Relaxed structures: C2/m BaBiO3(111) on I-42d AgAlSe2(101)

2 cells of BaBiO3(111) on 3 of AgAlSe2(101), with [1-32] along [1-3-1]; the film is strained by +2.9% and +1.2% in the plane and −1.8% along its normal. The learned potential PET-MAD placed the film on the substrate, for up to three pairs of terminations. DFT then relaxed up to 6 Å on each side of the interface, with the rest of the substrate held and the rest of the film rigid, and the same atoms of each slab alone.

The interface (24 Ag, 24 Al, 32 Ba, 32 Bi, 96 O and 48 Se atoms), relaxed in r2SCAN+rVV10:
256
Lattice="8.9642 6.2045 0 -8.9642 6.2045 0 0 0 57.6" pbc="T T F"
Se -2.108 2.917 6.634
Se 3.868 2.917 6.634
Se 0.88 9.122 6.634
Ag -0.241 1.438 7.23
Ag -3.229 7.642 7.23
Ag 2.747 7.642 7.23
Ag -0.334 4.197 8.008
Ag 5.642 4.197 8.008
Ag 2.654 10.402 8.008
Se -7.333 6.631 8.495
Se -1.357 6.631 8.495
Se 4.619 6.631 8.495
Al -2.907 2.38 8.779
Al 3.069 2.38 8.779
Al 0.081 8.584 8.779
Se -4.24 4.245 9.557
Se 1.736 4.245 9.557
Se -1.252 10.45 9.557
Al -2.987 6.187 10.202
Al 2.989 6.187 10.202
Al 0.001 12.392 10.202
Se -1.502 1.778 10.657
Se -4.49 7.982 10.657
Se 1.486 7.982 10.657
Ag 0 3.775 11.503
Ag -2.988 9.979 11.503
Ag 2.988 9.979 11.503
Se -7.688 5.686 12.157
Se -1.712 5.686 12.157
Se 4.264 5.686 12.157
Ag -5.976 7.597 12.812
Ag 0 7.597 12.812
Ag 5.976 7.597 12.812
Se -4.482 3.408 13.658
Se 1.494 3.408 13.658
Se -1.494 9.613 13.658
Al -2.988 5.214 14.121
Al 2.988 5.214 14.121
Al 0 11.418 14.121
Se -1.276 0.92 14.776
Se -4.264 7.125 14.776
Se 1.712 7.125 14.776
Al 0 2.831 15.431
Al -2.988 9.036 15.431
Al 2.988 9.036 15.431
Se -1.494 4.637 15.895
Se 4.482 4.637 15.895
Se 1.494 10.842 15.895
Ag -5.976 6.653 16.74
Ag 0 6.653 16.74
Ag 5.976 6.653 16.74
Se 1.276 2.359 17.395
Se -1.712 8.564 17.395
Se 4.264 8.564 17.395
Ag -2.988 4.27 18.05
Ag 2.988 4.27 18.05
Ag 0 10.475 18.05
Se -4.482 6.286 18.895
Se 1.494 6.286 18.895
Se 7.47 6.286 18.895
Al 0 1.887 19.359
Al -2.988 8.092 19.359
Al 2.988 8.092 19.359
Se -1.276 3.798 20.014
Se 4.7 3.798 20.014
Se 1.712 10.003 20.014
Al -5.976 5.709 20.668
Al 0 5.709 20.668
Al 5.976 5.709 20.668
Se 1.494 1.311 21.132
Se -1.494 7.515 21.132
Se 4.482 7.515 21.132
Ag -2.958 3.305 21.995
Ag 2.994 3.322 21.993
Ag 0.094 9.487 22.096
Se -4.74 5.175 22.633
Se 1.272 5.215 22.621
Se 7.252 5.218 22.603
Ag -2.885 6.987 23.295
Ag 2.989 7.118 23.254
Ag 0.163 0.78 23.376
Se -1.411 2.863 24.09
Se -4.435 9.011 24.066
Se 1.471 9.014 24.345
Al -6.093 4.731 24.545
Al 5.84 4.768 24.483
Al 0.066 4.709 24.627
Se 4.587 6.616 25.296
Se -1.35 6.484 25.364
Se -7.294 6.53 25.48
Al -2.722 2.003 25.877
Al 3.118 2.211 25.911
Al -0.304 8.556 25.943
Se -4.137 4.281 26.032
Se -1.552 10.571 26.179
Se 1.697 4.194 26.285
O -2.002 1.77 27.415
O -5.084 8.097 27.448
O -5.019 4.417 27.631
O -0.064 8.37 27.652
Bi 7.966 6.338 28.639
Bi -0.228 6.479 28.73
Bi 3.906 6.281 28.812
Bi -5.03 6.373 28.821
O -2.977 6.33 28.919
Ba -2.754 9.17 28.919
O -7.068 6.334 29.035
Ba 1.805 9.6 28.985
Ba -2.768 3.568 29.085
Ba 1.68 2.866 29.176
O 6.091 5.699 29.276
O 1.743 6.859 29.298
O 4.289 8.001 29.985
O -0.385 10.644 30.122
O -0.361 4.426 30.173
O -4.964 7.929 30.239
O 3.523 4.817 30.304
O -0.738 1.486 30.413
O -5.037 4.929 30.457
O -0.826 7.615 30.491
O -2.737 3.409 31.841
Ba -7.251 6.198 31.818
Ba -2.801 6.28 31.82
Bi 3.977 9.335 31.847
Bi -0.582 9.385 31.81
O -2.738 9.564 31.767
Bi -0.583 3.172 31.857
Bi 3.961 3.163 31.88
Ba 1.664 6.245 31.867
Ba 6.234 6.241 31.852
O 1.539 9.157 31.906
O 1.534 2.847 31.978
O -0.483 4.912 33.04
O -0.483 11.117 33.04
O -4.765 7.503 33.149
O 4.199 7.503 33.149
O -0.846 1.952 33.557
O -0.846 8.156 33.557
O -5.125 4.538 33.668
O 3.84 4.538 33.668
O -7.198 6.484 34.676
O 1.766 6.484 34.676
Ba 1.68 3.179 34.841
Ba 1.68 9.384 34.841
Ba -2.841 3.199 34.884
Bi -5.064 6.288 34.864
Bi -0.582 6.29 34.864
Bi 3.9 6.288 34.864
Bi 8.382 6.29 34.864
Ba -2.841 9.403 34.884
O -2.928 6.079 35.047
O 6.036 6.079 35.047
O -4.997 8.037 36.064
O 3.967 8.037 36.064
O -0.315 4.423 36.172
O -0.315 10.627 36.172
O -5.36 5.076 36.58
O 3.604 5.076 36.58
O -0.674 1.458 36.692
O -0.674 7.663 36.692
O -2.748 3.404 37.699
O -2.748 9.608 37.699
Bi -0.614 3.208 37.887
Bi 3.868 3.21 37.887
Ba -7.354 6.323 37.907
Ba -2.834 6.304 37.864
Ba 1.61 6.323 37.907
Ba 6.13 6.304 37.864
Bi -0.614 9.413 37.887
Bi 3.868 9.414 37.887
O 1.522 2.999 38.07
O 1.522 9.203 38.07
O -0.547 4.957 39.087
O -0.547 11.161 39.087
O -4.829 7.547 39.196
O 4.136 7.547 39.196
O -0.909 1.996 39.603
O -0.91 8.2 39.603
O -5.188 4.583 39.715
O 3.776 4.583 39.715
O -7.262 6.528 40.722
O 1.702 6.528 40.722
Ba -2.904 3.243 40.931
Ba 1.616 3.224 40.888
Bi -5.128 6.333 40.91
Bi -0.646 6.334 40.91
Bi 3.837 6.333 40.91
Bi 8.318 6.334 40.91
Ba -2.904 9.447 40.931
Ba 1.616 9.428 40.888
O -2.991 6.123 41.093
O 5.973 6.123 41.093
O -5.061 8.081 42.11
O 3.903 8.081 42.11
O -0.378 4.467 42.219
O -0.378 10.672 42.219
O -5.423 5.12 42.627
O 3.541 5.12 42.627
O -0.738 1.503 42.738
O -0.738 7.707 42.738
O -2.812 3.448 43.745
O -2.812 9.653 43.745
Bi -0.677 3.253 43.934
Bi 3.804 3.254 43.933
Ba -2.898 6.348 43.911
Ba 6.066 6.348 43.911
Bi -0.677 9.457 43.934
Bi 3.804 9.459 43.933
Ba -7.418 6.367 43.954
Ba 1.546 6.367 43.954
O 1.459 3.043 44.117
O 1.459 9.248 44.117
O -0.611 5.001 45.133
O -0.611 11.206 45.133
O -4.892 7.592 45.242
O 4.072 7.592 45.242
O -0.973 2.04 45.65
O -0.973 8.245 45.65
O -5.252 4.627 45.761
O 3.712 4.627 45.761
O -7.308 6.581 46.815
O 1.656 6.581 46.815
Ba 1.628 3.246 46.921
Ba -3.031 3.292 46.917
Bi -0.725 6.349 46.948
Bi 8.24 6.349 46.948
Ba -3.031 9.496 46.917
Ba 1.628 9.451 46.921
Bi -5.179 6.372 46.965
Bi 3.785 6.372 46.965
O -3.022 6.184 47.069
O 5.942 6.184 47.069
O -0.617 4.271 47.997
O -0.617 10.475 47.997
O -5.139 8.253 48.082
O 3.825 8.253 48.082
O -5.337 5.156 48.614
O 3.627 5.156 48.614
O -0.77 1.266 49.08
O -0.771 7.471 49.08
O 1.427 2.946 49.809
O -2.849 3.192 49.754
Bi -0.7 3.25 49.786
O 1.427 9.151 49.809
O -2.849 9.396 49.754
Bi -0.7 9.454 49.786
Ba -3.002 6.105 49.965
Ba 5.962 6.105 49.965
Ba -7.415 6.213 49.998
Ba 1.549 6.213 49.998
Bi 3.772 2.886 50.066
Bi 3.772 9.091 50.066
O -5.165 7.229 50.892
O 3.8 7.229 50.892
O -0.666 4.892 50.959
O -0.666 11.096 50.959

The strained slab of C2/m BaBiO3(111) alone (32 Ba, 32 Bi and 96 O atoms), relaxed in r2SCAN+rVV10:
160
Lattice="8.9642 6.2045 0 -8.9642 6.2045 0 0 0 38.4" pbc="T T F"
O -5.162 4.619 7.64
O 3.802 4.619 7.64
O -0.654 2.275 7.719
O -0.654 8.48 7.719
Bi -0.624 6.613 8.528
Bi 8.341 6.613 8.528
Ba 1.601 3.293 8.64
Ba 1.601 9.498 8.64
Ba -2.814 3.401 8.651
Ba -2.814 9.605 8.651
Bi -5.119 6.25 8.809
Bi 3.845 6.25 8.809
O -7.25 6.533 8.825
O 1.714 6.533 8.826
O -2.97 6.281 8.873
O 5.994 6.281 8.873
O -5.04 8.221 9.514
O 3.924 8.221 9.514
O -0.492 4.356 9.993
O -0.492 10.56 9.993
O -0.68 1.243 10.504
O -0.68 7.448 10.504
O -5.202 5.197 10.585
O 3.763 5.197 10.585
O -2.81 3.298 11.534
O -2.81 9.503 11.534
Bi -0.64 3.124 11.635
Bi -0.64 9.329 11.635
Bi 3.874 3.153 11.659
Ba -7.439 6.249 11.673
Ba -2.787 6.202 11.675
Ba 1.526 6.249 11.673
Ba 6.177 6.202 11.675
Bi 3.874 9.358 11.659
O 1.498 2.916 11.774
O 1.498 9.121 11.774
O -0.559 4.865 12.843
O -0.559 11.07 12.843
O -4.84 7.456 12.952
O 4.124 7.456 12.952
O -0.921 1.905 13.36
O -0.921 8.109 13.36
O -5.2 4.491 13.471
O 3.764 4.491 13.471
O -7.274 6.437 14.478
O 1.69 6.437 14.478
Ba 1.604 3.132 14.644
Ba 1.604 9.337 14.644
Ba -2.916 3.152 14.687
Bi -5.139 6.241 14.667
Bi -0.658 6.243 14.666
Bi 3.825 6.241 14.667
Bi 8.306 6.243 14.666
Ba -2.916 9.356 14.687
O -3.003 6.032 14.85
O 5.961 6.032 14.85
O -5.073 7.99 15.866
O 3.891 7.99 15.866
O -0.39 4.376 15.975
O -0.39 10.581 15.975
O -5.435 5.029 16.383
O 3.529 5.029 16.383
O -0.75 1.411 16.494
O -0.75 7.616 16.494
O -2.823 3.357 17.502
O -2.823 9.561 17.502
Bi -0.689 3.161 17.69
Bi 3.792 3.163 17.69
Ba -7.43 6.276 17.71
Ba -2.91 6.257 17.667
Ba 1.534 6.276 17.71
Ba 6.055 6.257 17.667
Bi -0.689 9.366 17.69
Bi 3.793 9.367 17.69
O 1.447 2.952 17.873
O 1.447 9.156 17.873
O -0.623 4.91 18.89
O -0.623 11.114 18.89
O -4.904 7.5 18.998
O 4.06 7.5 18.998
O -0.985 1.949 19.406
O -0.985 8.153 19.406
O -5.264 4.536 19.518
O 3.7 4.536 19.518
O -7.337 6.481 20.525
O 1.627 6.481 20.525
Ba -2.98 3.196 20.733
Ba 1.541 3.177 20.691
Bi -5.203 6.286 20.713
Bi -0.721 6.287 20.713
Bi 3.761 6.286 20.713
Bi 8.243 6.287 20.713
Ba -2.98 9.4 20.733
Ba 1.541 9.381 20.691
O -3.067 6.076 20.896
O 5.897 6.076 20.896
O -5.137 8.034 21.913
O 3.827 8.034 21.913
O -0.454 4.42 22.022
O -0.454 10.625 22.022
O -5.499 5.073 22.43
O 3.465 5.073 22.43
O -0.814 1.456 22.541
O -0.814 7.66 22.541
O -2.887 3.401 23.548
O -2.887 9.606 23.548
Bi -0.753 3.206 23.736
Bi 3.729 3.207 23.736
Ba -2.973 6.301 23.714
Ba 5.991 6.301 23.714
Bi -0.753 9.41 23.736
Bi 3.729 9.412 23.736
Ba -7.494 6.321 23.757
Ba 1.47 6.321 23.757
O 1.383 2.996 23.919
O 1.383 9.2 23.919
O -0.686 4.954 24.936
O -0.687 11.159 24.936
O -4.968 7.545 25.045
O 3.996 7.545 25.045
O -1.049 1.993 25.453
O -1.049 8.198 25.453
O -5.328 4.58 25.564
O 3.636 4.58 25.564
O -7.384 6.534 26.617
O 1.58 6.534 26.617
Ba -3.107 3.245 26.72
Ba 1.552 3.199 26.724
Ba -3.107 9.449 26.72
Ba 1.552 9.404 26.724
Bi -5.255 6.325 26.767
Bi -0.8 6.302 26.751
Bi 3.71 6.325 26.767
Bi 8.164 6.302 26.751
O -3.098 6.138 26.872
O 5.867 6.138 26.872
O -0.693 4.224 27.8
O -0.693 10.428 27.8
O -5.214 8.206 27.885
O 3.75 8.206 27.885
O -5.413 5.109 28.416
O 3.551 5.109 28.416
O -0.846 1.219 28.883
O -0.846 7.424 28.883
O 1.351 2.899 29.611
O -2.924 3.145 29.557
Bi -0.776 3.203 29.589
O 1.351 9.104 29.611
O -2.924 9.349 29.557
Bi -0.776 9.407 29.589
Ba -3.078 6.058 29.768
Ba 5.886 6.058 29.768
Ba -7.491 6.166 29.801
Ba 1.473 6.166 29.801
Bi 3.696 2.839 29.869
Bi 3.696 9.044 29.869
O -5.24 7.182 30.694
O 3.724 7.182 30.694
O -0.742 4.845 30.762
O -0.742 11.049 30.762

The interface (24 Ag, 24 Al, 32 Ba, 32 Bi, 96 O and 48 Se atoms), relaxed in r2SCAN+rVV10:
256
Lattice="8.9642 6.2045 0 -8.9642 6.2045 0 0 0 60.48" pbc="T T F"
Se -2.108 2.917 7.933
Se 3.868 2.917 7.933
Se 0.88 9.122 7.933
Ag -0.241 1.438 8.529
Ag -3.229 7.642 8.529
Ag 2.747 7.642 8.529
Ag -0.334 4.197 9.306
Ag 5.642 4.197 9.306
Ag 2.654 10.402 9.306
Se -7.333 6.631 9.794
Se -1.357 6.631 9.794
Se 4.619 6.631 9.794
Al -2.907 2.38 10.078
Al 3.069 2.38 10.078
Al 0.081 8.584 10.078
Se -4.24 4.245 10.856
Se 1.736 4.245 10.856
Se -1.252 10.45 10.856
Al -2.987 6.187 11.501
Al 2.989 6.187 11.501
Al 0.001 12.392 11.501
Se -1.502 1.778 11.956
Se -4.49 7.982 11.956
Se 1.486 7.982 11.956
Ag 0 3.775 12.802
Ag -2.988 9.979 12.802
Ag 2.988 9.979 12.802
Se -7.688 5.686 13.456
Se -1.712 5.686 13.456
Se 4.264 5.686 13.456
Ag -5.976 7.597 14.111
Ag 0 7.597 14.111
Ag 5.976 7.597 14.111
Se -4.482 3.408 14.957
Se 1.494 3.408 14.957
Se -1.494 9.613 14.957
Al -2.988 5.214 15.42
Al 2.988 5.214 15.42
Al 0 11.418 15.42
Se -1.276 0.92 16.075
Se -4.264 7.125 16.075
Se 1.712 7.125 16.075
Al 0 2.831 16.73
Al -2.988 9.036 16.73
Al 2.988 9.036 16.73
Se -1.494 4.637 17.193
Se 4.482 4.637 17.193
Se 1.494 10.842 17.193
Ag -5.976 6.653 18.039
Ag 0 6.653 18.039
Ag 5.976 6.653 18.039
Se 1.276 2.359 18.694
Se -1.712 8.564 18.694
Se 4.264 8.564 18.694
Ag -2.988 4.27 19.348
Ag 2.988 4.27 19.348
Ag 0 10.475 19.348
Se -4.482 6.286 20.194
Se 1.494 6.286 20.194
Se 7.47 6.286 20.194
Al 0 1.887 20.658
Al -2.988 8.092 20.658
Al 2.988 8.092 20.658
Se -1.276 3.798 21.312
Se 4.7 3.798 21.312
Se 1.712 10.003 21.312
Al -5.976 5.709 21.967
Al 0 5.709 21.967
Al 5.976 5.709 21.967
Se 1.494 1.311 22.431
Se -1.494 7.515 22.431
Se 4.482 7.515 22.431
Ag -3.055 3.375 23.231
Ag 3.01 3.315 23.306
Ag 0.045 9.505 23.445
Se 1.251 5.196 23.905
Se 7.23 5.236 23.933
Se -4.614 5.376 23.909
Ag 3.26 6.728 24.591
Ag 0.105 0.859 24.677
Ag -2.661 7.181 24.8
Se -1.544 2.872 25.349
Se 1.835 8.949 25.32
Se -4.407 9.046 25.373
Al -5.934 4.8 25.805
Al 0.073 4.568 25.88
Al 5.902 4.741 25.915
Al -0.309 8.674 26.215
Se -7.27 6.501 26.701
Se -1.072 6.533 26.816
Se 4.605 6.532 26.772
Al -2.754 2.026 27.246
Al -5.8 8.379 27.229
Se -4.044 4.346 27.373
Se -1.239 10.444 27.36
Se 1.572 3.967 27.54
O -4.949 7.769 28.603
O -1.998 1.585 28.691
O -4.828 4.695 28.97
O 4.298 4.561 29.29
Bi -0.582 2.88 30.115
Ba -2.612 6.075 30.114
Ba 6.455 5.651 30.176
Ba 2.237 5.793 30.202
Ba -6.845 6.097 30.193
Bi -0.083 8.871 30.202
Bi -4.727 9.024 30.301
Bi 4.317 8.971 30.264
O 2.02 8.592 30.432
O -2.676 8.852 30.517
O 2.205 2.616 30.621
O -2.55 3.489 30.717
O -0.145 4.905 31.028
O -0.095 10.766 31.065
O -4.653 7.024 31.43
O 4.514 7.036 31.495
O -0.505 1.503 31.768
O -5.053 4.037 31.922
O -0.363 7.826 32.007
O 4.218 3.98 32.168
O 2.082 6.005 33.025
Bi -0.221 5.839 33.054
O -6.912 6.072 33.079
Ba 2.026 2.71 33.24
O -2.671 5.651 33.244
Bi -4.782 5.83 33.189
Bi 4.244 5.822 33.214
Ba 1.979 8.868 33.224
Bi -0.257 12.069 33.156
Ba -2.504 2.739 33.257
Ba -2.484 8.912 33.26
O 6.382 5.617 33.364
O -4.679 7.575 34.381
O 4.285 7.575 34.381
O 0.004 3.962 34.489
O 0.004 10.166 34.489
O -5.041 4.614 34.897
O 3.923 4.614 34.897
O -0.356 0.997 35.009
O -0.356 7.201 35.009
O -2.429 2.942 36.016
O -2.429 9.147 36.016
Bi -0.295 2.747 36.204
Ba -2.516 5.842 36.181
Ba 6.449 5.842 36.181
Ba -7.036 5.862 36.224
Ba 1.928 5.862 36.224
Bi -4.778 8.953 36.204
Bi -0.295 8.951 36.204
Bi 4.186 8.953 36.204
O 1.841 2.537 36.387
O 1.841 8.742 36.387
O -0.229 4.495 37.404
O -0.229 10.7 37.404
O -4.51 7.086 37.513
O 4.454 7.086 37.513
O -0.591 1.534 37.92
O -0.591 7.739 37.92
O -4.87 4.121 38.032
O 4.094 4.121 38.032
O -6.943 6.067 39.039
O 2.021 6.067 39.039
Ba -2.586 2.781 39.248
Ba 1.935 2.762 39.205
Bi -4.809 5.871 39.227
Bi -0.328 5.873 39.227
Bi 4.155 5.871 39.227
Ba -2.586 8.986 39.248
Ba 1.935 8.967 39.205
Bi -0.327 12.077 39.227
O -2.673 5.662 39.41
O 6.291 5.662 39.41
O -4.743 7.62 40.427
O 4.221 7.62 40.427
O -0.06 4.006 40.536
O -0.06 10.21 40.536
O -5.105 4.659 40.944
O 3.859 4.659 40.944
O -0.42 1.041 41.055
O -0.42 7.246 41.055
O -2.493 2.987 42.062
O -2.493 9.191 42.062
Ba -2.579 5.887 42.228
Ba 6.385 5.887 42.228
Bi -0.359 2.791 42.251
Ba -7.1 5.906 42.271
Ba 1.864 5.906 42.271
Bi -4.841 8.997 42.25
Bi -0.359 8.996 42.251
Bi 4.123 8.997 42.25
O 1.777 2.582 42.434
O 1.777 8.786 42.434
O -0.292 4.54 43.45
O -0.292 10.744 43.45
O -4.574 7.13 43.559
O 4.39 7.13 43.559
O -0.655 1.579 43.967
O -0.655 7.783 43.967
O -4.934 4.166 44.078
O 4.03 4.166 44.078
O -7.007 6.111 45.086
O 1.957 6.111 45.086
Ba -2.65 2.826 45.294
Ba 1.871 2.807 45.251
Bi -4.873 5.916 45.274
Bi -0.391 5.917 45.274
Bi 4.091 5.916 45.274
Ba -2.65 9.03 45.294
Ba 1.871 9.011 45.251
Bi -0.391 12.121 45.274
O -2.737 5.706 45.457
O 6.227 5.706 45.457
O -4.806 7.664 46.474
O 4.158 7.664 46.474
O -0.124 4.05 46.582
O -0.124 10.255 46.582
O -5.169 4.703 46.99
O 3.795 4.703 46.99
O -0.483 1.086 47.102
O -0.483 7.29 47.102
O -2.546 3.023 48.148
O -2.546 9.228 48.148
Bi -0.421 2.841 48.267
Ba -2.613 5.936 48.279
Ba 6.351 5.936 48.279
Ba -7.213 5.974 48.272
Ba 1.751 5.974 48.272
Bi -0.421 9.046 48.267
O 1.729 2.653 48.428
Bi 4.036 2.796 48.364
O 1.729 8.858 48.428
Bi 4.036 9 48.364
O -0.38 4.684 49.41
O -0.379 10.889 49.41
O -4.839 6.93 49.507
O 4.125 6.93 49.507
O -0.596 1.583 49.908
O -0.596 7.787 49.908
O -4.958 3.857 50.536
O 4.006 3.857 50.536
O -2.593 5.718 51.035
O 6.371 5.718 51.035
O -7.266 6 50.986
O 1.698 6 50.986
Bi -4.882 5.803 51.266
Bi -0.43 5.805 51.321
Bi 4.082 5.803 51.266
Bi -0.43 12.01 51.321
Ba 1.494 2.616 51.363
Ba 1.494 8.82 51.363
Ba -2.368 2.72 51.46
Ba -2.368 8.924 51.46
O -0.379 4.042 52.292
O -0.379 10.247 52.292
O -0.493 1.179 52.556
O -0.493 7.383 52.556

The strained slab of C2/m BaBiO3(111) alone (32 Ba, 32 Bi and 96 O atoms), relaxed in r2SCAN+rVV10:
160
Lattice="8.9642 6.2045 0 -8.9642 6.2045 0 0 0 38.4" pbc="T T F"
O -4.766 7.728 7.369
O -0.245 1.256 7.586
O -4.904 4.809 7.687
O 4.274 4.882 7.716
Ba -6.838 6.34 8.432
Ba -2.88 6.058 8.495
Bi 4.279 3.071 8.609
Bi 4.157 9.19 8.573
Ba 6.525 6.023 8.658
Bi -0.196 9.021 8.688
Bi -0.275 2.85 8.803
Ba 2.202 5.929 8.79
O -2.379 2.969 8.875
O 1.967 8.733 8.912
O 1.948 2.977 8.961
O -2.613 9.231 8.951
O -0.248 4.896 9.237
O -0.143 10.901 9.545
O 4.418 7.012 10.008
O -4.695 7.129 10.038
O -0.376 7.869 10.434
O -4.785 3.959 10.51
O -0.284 1.746 10.557
O 4.095 3.954 10.561
O 2.035 6.022 11.546
Bi -0.271 5.904 11.616
O -6.927 5.989 11.606
Bi -0.198 12.056 11.642
Ba 2.052 2.681 11.726
Ba -2.57 2.753 11.674
Bi -4.777 5.832 11.654
Bi 4.232 5.828 11.676
Ba -2.566 8.949 11.658
Ba 2.046 8.912 11.662
O 6.353 5.604 11.79
O -2.634 5.655 11.762
O -4.674 7.574 12.848
O 4.29 7.574 12.848
O 0.009 3.961 12.957
O 0.009 10.165 12.957
O -5.036 4.614 13.364
O 3.928 4.614 13.364
O -0.351 0.996 13.476
O -0.351 7.201 13.476
O -2.424 2.942 14.483
O -2.424 9.146 14.483
Ba -2.511 5.841 14.649
Ba 6.454 5.841 14.649
Bi -0.29 2.746 14.671
Ba -7.031 5.861 14.691
Ba 1.933 5.861 14.691
Bi -4.773 8.952 14.671
Bi -0.29 8.95 14.671
Bi 4.191 8.952 14.671
O 1.846 2.536 14.854
O 1.846 8.741 14.854
O -0.224 4.494 15.871
O -0.224 10.699 15.871
O -4.505 7.085 15.98
O 4.459 7.085 15.98
O -0.586 1.534 16.388
O -0.586 7.738 16.388
O -4.865 4.12 16.499
O 4.099 4.12 16.499
O -6.938 6.066 17.506
O 2.026 6.066 17.506
Ba -2.581 2.781 17.715
Ba 1.94 2.761 17.672
Bi -4.804 5.87 17.695
Bi -0.322 5.872 17.694
Bi 4.16 5.87 17.695
Ba -2.581 8.985 17.715
Ba 1.94 8.966 17.672
Bi -0.323 12.076 17.694
O -2.668 5.661 17.878
O 6.296 5.661 17.878
O -4.738 7.619 18.894
O 4.226 7.619 18.894
O -0.055 4.005 19.003
O -0.055 10.21 19.003
O -5.1 4.658 19.411
O 3.864 4.658 19.411
O -0.415 1.04 19.522
O -0.415 7.245 19.522
O -2.488 2.986 20.529
O -2.488 9.191 20.529
Bi -0.354 2.79 20.718
Ba -7.095 5.905 20.738
Ba -2.574 5.886 20.695
Ba 1.869 5.905 20.738
Ba 6.39 5.886 20.695
Bi -4.836 8.996 20.718
Bi -0.354 8.995 20.718
Bi 4.128 8.996 20.718
O 1.782 2.581 20.901
O 1.782 8.785 20.901
O -0.287 4.539 21.918
O -0.288 10.743 21.918
O -4.569 7.13 22.026
O 4.395 7.13 22.026
O -0.65 1.578 22.434
O -0.65 7.783 22.434
O -4.929 4.165 22.546
O 4.035 4.165 22.546
O -7.002 6.111 23.553
O 1.962 6.111 23.553
Ba 1.876 2.806 23.718
Bi -4.868 5.915 23.741
Bi -0.386 5.916 23.741
Bi 4.096 5.915 23.741
Ba 1.876 9.01 23.718
Bi -0.386 12.121 23.741
Ba -2.645 2.825 23.761
Ba -2.645 9.03 23.761
O -2.732 5.705 23.924
O 6.232 5.705 23.924
O -4.801 7.663 24.941
O 4.163 7.663 24.941
O -0.119 4.049 25.049
O -0.119 10.254 25.049
O -5.164 4.702 25.457
O 3.8 4.702 25.457
O -0.478 1.085 25.569
O -0.479 7.289 25.569
O -2.541 3.022 26.616
O -2.541 9.227 26.616
Bi -0.416 2.84 26.734
Ba -2.608 5.935 26.746
Ba 6.356 5.935 26.746
Ba -7.208 5.974 26.739
Ba 1.756 5.974 26.739
Bi -0.416 9.045 26.734
Bi -4.923 8.999 26.831
Bi 4.041 8.999 26.831
O 1.734 2.652 26.895
O 1.734 8.857 26.895
O -0.374 4.683 27.877
O -0.375 10.888 27.877
O -4.834 6.929 27.974
O 4.13 6.929 27.974
O -0.591 1.582 28.375
O -0.591 7.787 28.375
O -4.953 3.856 29.003
O 4.011 3.856 29.003
O -2.588 5.717 29.502
O 6.376 5.717 29.502
O -7.261 5.999 29.453
O 1.703 5.999 29.453
Bi -4.877 5.802 29.733
Bi 4.087 5.802 29.733
Ba 1.499 2.615 29.83
Bi -0.425 5.804 29.788
Ba 1.499 8.819 29.83
Bi -0.425 12.009 29.788
Ba -2.363 2.719 29.927
Ba -2.363 8.924 29.927
O -0.374 4.041 30.759
O -0.374 10.246 30.759
O -0.488 1.178 31.023
O -0.488 7.382 31.023
